Relaxed structures: amorphous As16Ge11Te73

A learned potential made each cell by melting and quenching, and DFT then relaxed it at 0 K.

A cell of the glass, with its volume free (As16Ge11Te73), relaxed in r2SCAN+rVV10:
100
Lattice="15.0845 0 0 0 15.0845 0 0 0 15.0845" pbc="T T T"
Te 9.728 14.962 0.1
Te 4.286 4.692 0.262
Te 12.252 11.062 0.317
Te 5.365 11.059 0.757
Ge 2.02 7.909 0.918
Te 5.677 0.451 1.014
Te 11.598 7.196 1.209
As 14.586 11.888 1.188
Te 0.592 5.682 1.321
Te 7.665 7.353 1.3
Te 3.259 13.458 1.338
Te 9.449 3.285 1.632
Te 3.978 2.528 2.023
Ge 5.447 6.195 2.126
Ge 9.588 5.826 2.22
Ge 10.419 13.769 2.327
Te 9.527 11.31 2.423
Te 1.48 0.241 2.553
Ge 13.436 6.007 2.687
Te 3.938 8.323 2.721
Te 12.905 14.458 2.658
Te 12.932 3.492 2.854
As 7.413 12.721 3.146
As 2.69 11.669 3.325
Te 13.452 10.658 3.381
As 15.072 8.644 3.514
As 6.612 2.811 4.124
Te 8.848 14.694 4.222
As 11.364 8.217 4.478
Te 5.482 5.178 4.557
Te 1.148 13.446 4.613
Te 10.026 5.959 4.774
As 14.843 2.088 4.927
Te 1.348 4.225 4.879
As 13.602 7.152 4.872
Te 6.926 8.855 4.95
Ge 6.631 11.444 5.077
Te 1.773 9.308 5.33
Te 4.813 1.251 5.395
Te 4.203 12.355 5.369
Te 13.018 14.432 5.433
As 12.93 3.471 5.697
Te 11.199 1.444 5.904
Te 8.296 2.902 6.21
Te 11.353 11.416 6.595
Te 10.679 8.767 7.022
Te 0.086 10.799 6.98
Te 0.856 1.17 7.243
Te 5.32 8.75 7.184
Te 4.526 3.206 7.315
As 1.804 3.624 7.405
Te 7.839 5.398 7.618
Te 6.983 11.986 7.646
Te 7.137 14.848 7.784
Te 13.835 3.653 8.284
Te 12.342 6.065 8.418
As 9.906 12.368 8.632
Te 3.992 14.156 9.041
Te 3.522 6.326 9.067
Te 0.795 6.795 9.073
Te 1.948 10.799 9.073
Te 10.005 4.657 9.199
Te 6.755 7.593 9.445
Te 14.227 12.822 9.588
Te 11.749 14.11 9.665
Te 4.335 1.866 9.997
Te 9.82 10.217 10.115
Te 8.223 14.779 10.302
Ge 7.102 10.172 10.375
Te 13.486 9.188 10.685
Ge 1.12 8.839 10.774
Te 13.366 1.711 10.868
Te 1.817 14.224 10.931
Te 0.839 2.991 11.166
Te 7.747 3.395 11.176
Te 3.809 4.644 11.236
Te 5.729 13.13 11.55
As 11.287 4.569 12.065
Te 7.309 6.122 12.139
Ge 14.386 11.701 12.083
Te 3.384 11.484 12.17
Te 14.727 5.522 12.306
Te 10.122 6.897 12.602
Te 3.731 0.426 12.661
Te 11.676 11.982 12.783
As 9.694 2.871 12.91
Te 7.299 9.251 12.933
As 11.003 14.537 12.876
Ge 13.286 0.439 13.134
Te 13.175 7.915 13.097
Ge 4.784 9.737 13.574
Te 6.548 1.907 13.734
Te 1.899 2.361 13.677
Te 3.457 7.448 13.774
Te 0.1 13.853 13.762
As 12.868 4.66 14.006
Te 6.916 12.88 14.356
As 8.151 3.936 14.532
Te 13.381 2.255 14.967
Te 1.062 10.135 14.952

A cell of the glass, with its volume free (As16Ge11Te73), relaxed in r2SCAN+rVV10:
100
Lattice="15.0799 0 0 0 15.0799 0 0 0 15.0799" pbc="T T T"
Te 1.423 11.705 0.328
Te 4.325 14.791 0.314
Te 0.367 1.202 0.424
Te 2.82 3.633 0.35
Te 11.89 3.123 0.494
Te 13.397 6.763 0.451
As 14.31 4.218 0.604
As 10.832 5.561 0.762
Te 13.338 14.44 0.805
Te 1.947 7.449 0.888
Te 9.817 8.77 0.893
Te 7.987 12.393 1.234
Te 9.231 1.004 1.934
As 5.931 7.338 1.935
Te 8.221 4.47 1.98
Ge 2.07 5.25 2.321
As 2.474 14.437 2.305
Te 5.118 9.857 2.433
As 4.541 2.657 2.512
Ge 9.218 10.609 2.64
Te 0.594 10.597 2.679
Ge 10.765 13.805 2.768
Ge 2.679 8.97 2.916
Te 7.032 14.614 3.046
Te 11.795 10.915 3.182
Te 14.852 4.486 3.266
Te 12.984 0.241 3.415
As 2.496 1.599 3.504
Te 4.272 12.949 3.539
Te 7.9 6.898 3.627
As 9.179 2.842 3.839
Te 4.161 4.909 3.845
Te 11.528 7.249 4.182
Te 11.754 3.149 4.371
Te 0.363 13.418 4.579
Te 7.785 9.854 4.749
Te 6.218 1.919 4.795
As 14.095 7.437 4.897
Te 2.218 7.803 5.191
Te 9.517 13.709 5.196
Te 2.603 12.009 5.635
Te 3.591 1.08 5.812
Ge 11.638 10.572 5.785
Te 10.643 5.247 5.871
Te 0.565 0.517 6.397
Te 13.99 9.65 6.427
As 9.65 9.199 6.503
Te 4.418 8.843 6.819
Te 11.704 12.984 6.757
Te 14.381 3.714 6.927
Te 7.032 5.682 7.014
As 2.617 5.073 7.151
As 13.807 6.318 7.152
Te 5.73 12.575 7.345
As 8.852 2.857 7.628
Te 7.081 0.934 7.698
Te 11.032 1.278 7.784
Ge 4.632 6.434 7.879
As 8.919 10.96 8.133
Te 1.018 6.88 8.296
Te 3.028 13.209 8.4
Te 6.43 10.273 8.769
Te 0.222 14.42 8.884
Te 12.782 3.011 9.072
Te 2.736 3.377 9.186
Ge 8.287 5.999 9.312
Te 10.612 7.191 9.493
As 5.305 3.684 9.708
Te 12.561 10.521 9.916
Ge 10.065 9.732 9.95
Ge 10.687 14.456 9.986
Te 8.879 3.564 10.16
Te 8.02 14.881 10.211
As 4.583 6.031 10.332
Te 6.798 7.396 10.864
Te 3.866 14.5 10.896
Te 2.688 8.819 11.129
Te 14.141 7.734 11.336
Te 1.113 11.258 11.592
Te 5.818 12.771 11.853
Te 4.975 2.523 12.045
Te 14.315 13.614 12.113
Te 11.648 0.692 12.207
Ge 12.509 11.787 12.219
Te 1.119 6.082 12.257
Te 9.033 10.174 12.293
Te 14.219 3.995 12.518
Te 10.132 12.758 12.637
Ge 12.834 6.176 12.987
Te 7.682 0.177 13.138
Te 4.707 9.033 13.082
Te 10.245 6.08 13.246
Te 9.533 2.195 13.269
Te 6.475 4.282 13.539
Te 2.147 0.077 13.619
As 0.424 9.87 13.745
Te 4.603 11.683 14.07
Te 12.94 10.259 14.267
Te 4.325 5.892 14.354
Te 7.397 7.993 14.881

A cell of the glass, with its volume free (As16Ge11Te73), relaxed in r2SCAN+rVV10:
100
Lattice="15.0024 0 0 0 15.0024 0 0 0 15.0024" pbc="T T T"
Te 14.901 6.256 0.232
Te 7.771 14.782 0.543
Te 10.285 6.367 0.637
Te 7.039 4.191 0.828
As 8.299 10.959 0.816
Te 13.515 14.202 0.792
Te 11.555 1.16 0.915
As 4.993 14.434 0.955
Ge 1.709 7.89 1.109
Te 5.086 10.468 1.299
As 2.315 14.351 1.254
Te 2.017 2.954 1.365
Te 14.581 11.085 1.821
Te 13.077 3.269 1.903
As 9.433 4.133 1.883
Te 3.758 6.483 2.017
As 8.366 12.954 2.305
Te 11.093 8.092 2.575
Te 6.254 2.271 2.678
Ge 8.879 9.481 2.757
As 0.5 8.886 3.05
Ge 2.229 4.752 3.216
Te 6.805 7.992 3.156
Te 0.548 1.475 3.287
Te 5.867 12.614 3.344
Te 2.524 13.007 3.462
Te 14.783 5.785 3.685
Te 14.728 12.507 4.179
As 12.126 0.578 4.328
Te 11.543 12.158 4.308
As 12.33 3.039 4.41
Te 8.99 4.847 4.379
Te 6.125 4.274 4.607
Te 2.593 9.357 4.575
Te 2.985 0.851 4.691
Te 9.586 0.443 5.019
Te 9.125 10.757 5.029
Te 6.174 14.762 5.227
As 14.569 2.86 5.435
Te 3.165 3.731 5.427
Ge 6.918 8.707 5.729
Te 13.545 9.07 5.688
Ge 14.343 6.634 6.201
Ge 5.26 10.967 6.311
Te 13.722 0.571 6.466
Te 4.964 6.977 6.597
As 0.996 9.638 6.706
Te 8.995 7.264 6.76
Te 9.25 2.458 6.896
Te 11.182 13.071 6.963
Te 12.404 5.211 7.112
Te 3.034 12.743 7.172
Te 7.099 12.89 7.351
Te 1.345 7.212 7.735
Te 6.763 5.433 8.129
Te 12.097 10.799 8.37
Te 4.905 1.487 8.477
Te 3.729 10.35 8.527
Ge 4.958 13.915 8.534
Te 8.641 9.027 8.91
Te 8.902 0.646 9.064
Te 4.043 4.994 9.338
Te 14.447 13.103 9.352
Te 0.447 4.446 9.707
Te 9.775 4.923 9.673
As 12.886 5.382 9.77
Te 12.163 1.541 9.868
Ge 7.096 7.287 10.122
Te 12.931 8.035 10.081
Te 1.156 0.274 10.159
As 6.879 1.806 10.31
Te 10.947 12.581 10.294
Te 8.182 12.115 10.389
Ge 14.527 2.236 10.724
Te 4.628 7.809 10.791
Te 0.608 11.193 10.96
Te 4.747 13.035 10.954
Ge 10.814 3.23 11.315
Te 3.895 3.29 11.561
Te 1.314 7.886 12.045
Ge 6.273 14.946 11.957
Te 8.369 6.25 12.21
Te 6.118 9.672 12.379
As 12.814 8.413 12.707
Te 10.232 14.712 12.79
Te 8.967 2.203 12.863
Te 12.355 4.662 12.872
Te 13.747 10.9 12.974
As 7.965 13.406 13.02
As 1.139 5.428 13.053
Te 10.284 9.142 13.16
Te 14.262 2.483 13.357
Te 0.049 14.623 13.431
Te 4.851 1.147 13.828
Te 3.623 4.942 13.868
Te 2.884 9.028 14.034
Te 6.862 7.742 14.211
Te 2.252 12.503 14.371
As 4.95 12.391 14.509
Te 10.726 11.459 14.737

A cell of the glass, with its volume free (As16Ge11Te73), relaxed in r2SCAN+rVV10:
100
Lattice="15.0974 0 0 0 15.0974 0 0 0 15.0974" pbc="T T T"
Te 7.237 7.241 0.002
Te 3.574 0.125 0.339
As 4.532 7.1 0.427
Te 10.297 14.092 0.357
Te 10.687 5.641 0.637
As 1.491 13.659 0.947
Te 11.344 9.33 1.001
Te 13.922 8.105 1.078
As 13.215 5.499 1.224
Te 1.582 6.465 1.323
Te 7.99 10.711 1.307
Te 4.302 4.652 1.446
Te 8.235 0.09 1.736
Te 12.438 2.128 1.839
Te 7.047 4.621 2.074
Te 6.218 13.028 2.062
Te 0.9 3.139 2.161
Te 13.329 12.848 2.17
Te 2.67 11.858 2.559
Te 4.724 8.485 2.73
Te 4.61 0.321 2.888
Te 10.064 2.461 3.211
Ge 13.392 0.082 3.276
Te 0.869 0.69 3.494
As 2.417 7.515 3.587
Ge 12.788 5.64 3.693
Te 10.155 5.331 3.863
Ge 8.299 10.553 3.854
Te 6.485 2.77 4.164
Te 13.724 7.98 4.384
Te 10.746 11.276 4.361
Te 0.656 12.484 4.4
Te 3.385 5.285 4.597
Te 7.708 8.185 4.803
Te 6.585 12.321 4.865
Te 13.926 3.827 5.131
Te 11.699 0.248 5.334
As 10.103 7.857 5.883
Te 3.936 10.221 5.945
Te 2.861 13.265 6.091
Te 7.097 4.681 6.198
Te 8.003 0.559 6.267
Te 1.416 9.433 6.678
Te 10.543 10.267 6.949
Te 3.334 6.539 7.142
Te 13.163 7.479 7.086
As 5.519 0.929 7.168
As 14.409 12.676 7.257
As 12.154 13.578 7.301
As 14.447 5.159 7.354
Te 1.774 2.838 7.657
Te 0.997 14.624 7.733
Te 7.416 11.624 7.847
Ge 5.74 3.283 7.932
Te 10.155 4.335 7.886
Ge 9.417 6.863 8.041
Te 8.837 14.001 8.307
Te 6.831 7.34 8.395
As 3.63 4.403 8.624
Te 12.407 0.742 8.655
Te 4.956 12.784 8.851
Te 12.651 4.223 9.163
Te 1.556 10.599 9.211
As 14.159 11.47 9.43
As 6.073 0.009 9.456
Te 1.004 6.543 9.882
Te 7.343 3.23 10.03
Te 10.436 8.243 9.977
Te 0.586 2.504 10.208
Te 3.815 1.005 10.522
Te 13.463 7.008 10.783
As 14.808 13.401 10.932
Te 7.418 8.149 11
Ge 12.677 14.688 11.002
Te 4.47 8.543 11.121
Te 10.637 13.06 11.435
Ge 1.599 4.575 11.497
Ge 5.336 2.757 11.663
Te 3.109 12.671 11.917
Te 7.39 11.299 12.071
Te 9.758 2.028 12.328
Te 4.129 4.981 12.329
Te 14.224 9.247 12.365
Ge 4.873 10.781 12.382
Te 1.794 8.436 12.707
Te 6.771 14.024 12.946
Te 12.832 1.335 12.971
Te 7.521 5.42 12.999
Te 11.052 6.251 12.989
Ge 9.298 14.618 13.07
Te 14.245 12.485 13.329
Te 10.944 9.029 13.405
Te 0.051 4.643 13.615
Te 0.368 0.542 13.904
Te 6.207 1.838 14.001
Ge 1.666 12.15 14.054
As 8.388 3.176 14.429
As 1.629 2.743 14.691
As 1.984 9.882 14.949
Te 4.578 10.292 14.934

A cell of the glass, with its volume free (As16Ge11Te73), relaxed in r2SCAN+rVV10:
100
Lattice="15.065 0 0 0 15.065 0 0 0 15.065" pbc="T T T"
Te 10.78 7.172 0.127
Te 11.028 14.657 0.148
Te 5.835 10.803 0.151
Te 0.341 14.491 0.344
Te 6.46 6.14 0.381
Te 13.837 10.745 0.482
As 1.411 10.515 0.616
Te 10.275 11.196 0.609
Te 14.173 5.352 0.865
Te 10.149 3.282 1.446
Ge 1.744 4.116 1.573
Te 12.883 3.064 1.806
Te 6.521 14.615 1.852
As 10.216 8.93 1.998
Te 4.85 3.44 2.344
Te 3.164 7.478 2.289
Te 1.798 13.24 2.314
Te 12.684 14.423 2.413
Te 7.666 8.682 2.489
Ge 1.353 9.271 2.755
Ge 11.582 12.037 2.797
Te 5.672 12.3 3.031
Te 9.11 14.852 3.015
As 14.064 8.532 3.111
Te 3.476 1.284 3.34
Te 0.847 2.209 3.354
Te 9.235 4.939 3.47
As 13.139 10.619 4.198
Ge 0.129 12.198 4.179
As 5.177 5.146 4.441
Te 9.503 12.455 4.398
Te 2.734 6.092 4.788
Te 2.062 10.542 4.94
As 9.666 3.088 5.303
Te 7.936 7.908 5.34
Te 10.698 9.296 5.342
Te 7.234 1.913 5.406
Te 12.364 6.128 5.478
Te 5.649 13.691 5.495
Te 14.661 7.724 5.553
Te 5.466 9.261 5.699
Te 13.35 3.577 5.823
Te 14.886 14.025 6.045
Te 2.78 13.742 6.291
Te 4.993 3.497 6.478
Te 12.389 12.614 6.848
As 1.35 2.195 6.884
Te 10.614 0.425 7.146
Te 6.322 11.457 7.219
Te 9.612 4.665 7.421
Te 2.29 4.585 7.58
As 3.351 0.854 7.651
Ge 8.18 1.101 7.783
Ge 10.369 9.559 7.997
As 9.965 12.01 8.052
As 12.853 3.225 8.407
Te 8.325 7.661 8.454
Te 2.744 9.003 8.625
Te 5.81 6.126 8.678
Te 13.018 9.066 8.765
Te 14.873 1.591 8.894
Te 6.75 14.378 8.902
Ge 13.281 11.706 9.165
Te 8.369 3.097 9.459
Te 13.935 5.39 9.534
Ge 4.902 8.213 9.809
Te 6.965 9.892 9.769
Te 0.711 12.282 9.764
Te 11.254 0.226 9.852
Te 2.943 0.392 10.232
As 11.518 6.116 10.265
Te 4.488 2.682 10.384
Te 10.925 12.494 10.455
Te 2.569 4.625 10.776
Ge 1.748 10.037 10.794
As 12.311 8.275 11.232
Te 4.929 11.97 11.174
Te 9.965 9.412 11.254
Te 6.994 0.847 11.651
Te 8.562 5.76 11.966
As 0.116 8.716 12.17
Te 11.083 2.734 12.333
Te 4.47 7.999 12.332
As 11.217 5.333 12.605
As 3.42 10.388 12.605
Te 14.158 11.077 12.831
Te 13.796 2.304 12.971
Te 8.257 13.81 12.965
Te 12.673 14.504 12.969
Te 14.28 5.143 13.083
As 5.96 4.585 13.293
Te 1.928 13.56 13.3
Ge 5.836 12.866 13.537
Te 3.2 4.725 13.637
Te 8.083 9.886 13.611
Ge 8.411 7.244 14.098
Te 4.243 14.924 14.126
Te 6.806 2.319 14.224
Te 1.927 2.382 14.518
Te 1.35 8.072 14.462

A cell of the glass, with its volume free (As16Ge11Te73), relaxed in r2SCAN+rVV10:
100
Lattice="15.1044 0 0 0 15.1044 0 0 0 15.1044" pbc="T T T"
Te 2.581 1.487 0.097
As 11.797 1.942 0.123
Ge 0.416 2.946 0.197
Te 6.132 0.494 0.401
Ge 6.883 2.986 0.489
Ge 12.068 13.227 0.533
Te 8.533 12.079 0.84
As 14.175 14.384 1.054
Te 7.388 7.559 1.307
Te 0.748 9.078 1.344
As 12.769 6.945 1.675
Te 4.922 9.945 1.668
Te 8.57 14.824 1.674
Te 2.609 11.48 1.927
Te 10.996 4.953 2.002
As 12.74 0.909 2.21
Te 14.549 2.792 2.631
Te 11.202 8.87 2.597
Te 10.704 12.732 2.737
Te 1.846 0.817 2.804
Te 7.893 3.456 2.875
Te 3.424 4.361 2.874
Te 14.625 12.721 3.034
Te 3.973 13.899 3.05
Te 5.568 6.078 3.563
Te 15.033 9.002 4.044
Te 4.39 8.568 4.084
Te 6.211 1.759 4.285
As 11.586 5.027 4.527
Te 8.089 14.854 4.522
Te 0.059 6.387 4.739
Te 8.083 10.528 4.8
Ge 8.354 6.899 5.122
Te 11.094 7.648 5.142
As 13.784 13.934 5.222
As 6.171 12.286 5.367
Te 3.114 3.568 5.561
Te 2.912 13.522 5.692
Te 0.44 0.748 5.781
Te 9.281 4.412 5.789
Te 11.258 1.263 6.078
Te 3.934 10.96 6.13
As 0.039 12.114 6.271
Ge 1.979 5.753 6.496
Te 12.862 10.667 6.501
Te 13.526 2.549 6.788
Te 4.08 7.152 7.229
Te 9.092 9.885 7.272
As 7.582 7.728 7.429
Te 6.636 3.928 7.723
Te 7.057 13.02 7.715
Te 5.174 0.374 7.834
Te 11.338 14.172 7.83
Te 0.821 9.315 7.91
As 7.572 1.445 8.012
Te 11.187 5.692 8.057
Te 4.087 2.998 8.632
Te 0.331 13.313 8.574
Te 0.628 5.173 8.66
As 3.062 8.671 9.119
Ge 8.997 6.713 9.173
Te 12.522 10.743 9.256
Te 1.49 1.712 9.929
As 15.095 11.004 9.89
Te 4.767 12.004 9.878
Te 12.739 7.078 10.038
Te 12.039 0.359 10.153
Te 10.256 2.469 10.294
Ge 1.939 6.784 10.263
As 2.943 14.648 10.445
As 7.823 1.432 10.503
Te 7.698 10.202 10.621
Te 7.668 5.031 10.703
Te 10 8.506 10.826
Te 8.466 14.01 10.81
Te 13.089 4.648 11.461
Te 3.744 5.304 11.487
Ge 6.064 13.489 11.697
Te 2.914 11.072 11.849
Te 4.763 0.655 11.995
Te 0.489 8.135 12.007
Te 1.791 3.476 12.111
Te 13.997 12.899 12.169
Te 11.352 11.463 12.45
Te 1.791 13.568 12.653
Te 4.899 8.057 13.05
Ge 6.79 9.885 13.027
As 8.698 5.785 13.069
Ge 14.265 6.203 13.219
Te 13.87 1.948 13.565
Te 8.74 3.248 13.792
Te 5.931 12.185 14.047
Te 10.706 14.896 14.117
Ge 6.541 6.363 14.214
Te 12.17 7.384 14.282
Te 14.847 11.143 14.388
Te 8.826 9.215 14.585
Te 4.9 4.406 14.729
As 12.244 10.889 14.817
Te 0.962 5.465 14.978
